Relaxed point defects in Ni3Si (Pm-3m)

Each is one defect in a periodic cell, named by the atoms that it adds and removes. Nearby atoms may have rearranged, and its site needn't be the most stable one. Unless it was free, the lattice is the bulk crystal's, which may come from another functional.

One interstitial Be atom (BeNi48Si16), relaxed in r2SCAN with the lattice free:
65
Lattice="-6.9624 -6.9624 0 0 6.9624 -6.9624 0 -6.9624 -6.9624" pbc="T T T"
Be -5.219 -5.222 -12.187
Si -3.46 -3.463 -10.428
Ni -1.738 -1.741 -10.441
Si -0.016 -0.018 -10.428
Ni -5.219 -5.222 -10.296
Ni -5.219 -6.978 -8.69
Ni -3.463 -5.222 -8.69
Ni -5.219 -3.466 -8.69
Ni -1.738 -3.476 -8.706
Ni -3.474 -1.741 -8.706
Ni -0.003 -1.741 -8.706
Ni -1.738 -0.005 -8.706
Ni -0.013 1.741 -8.69
Ni -5.219 -8.687 -6.981
Si -6.956 -6.959 -6.961
Si -3.483 -6.959 -6.961
Ni -5.219 -5.222 -6.966
Ni -1.754 -5.222 -6.981
Si -6.956 -3.485 -6.961
Si -3.483 -3.485 -6.961
Si -0.016 -3.463 -6.984
Ni -5.219 -1.756 -6.981
Ni -1.738 -1.741 -6.97
Si -3.46 -0.018 -6.984
Ni -1.723 1.741 -6.981
Ni -5.219 -10.293 -5.225
Ni -3.463 -8.687 -5.225
Ni -5.219 -6.963 -5.225
Ni -1.754 -6.978 -5.225
Ni -6.96 -5.222 -5.225
Ni -3.478 -5.222 -5.225
Ni -0.148 -5.222 -5.225
Ni -5.219 -3.481 -5.225
Ni -1.754 -3.466 -5.225
Ni -3.463 -1.756 -5.225
Ni -0.013 -1.725 -5.225
Ni -5.219 -0.151 -5.225
Ni -1.723 -0.015 -5.225
Ni -3.328 1.741 -5.225
Ni -1.723 3.497 -5.225
Ni -0.013 5.206 -5.225
Ni -5.219 -8.687 -3.469
Si -6.956 -6.959 -3.488
Si -3.483 -6.959 -3.488
Ni -5.219 -5.222 -3.484
Ni -1.754 -5.222 -3.469
Si -6.956 -3.485 -3.488
Si -3.483 -3.485 -3.488
Si -0.016 -3.463 -3.466
Ni -5.219 -1.756 -3.469
Ni -1.738 -1.741 -3.479
Si -3.46 -0.018 -3.466
Ni -1.723 1.741 -3.469
Ni -5.219 -6.978 -1.759
Ni -3.463 -5.222 -1.759
Ni -5.219 -3.466 -1.759
Ni -0.013 1.741 -1.759
Ni -1.738 -3.476 -1.743
Ni -3.474 -1.741 -1.743
Ni -0.003 -1.741 -1.743
Ni -1.738 -0.005 -1.743
Ni -5.219 -5.222 -0.153
Si -3.46 -3.463 -0.021
Ni -1.738 -1.741 -0.008
Si -0.016 -0.018 -0.021
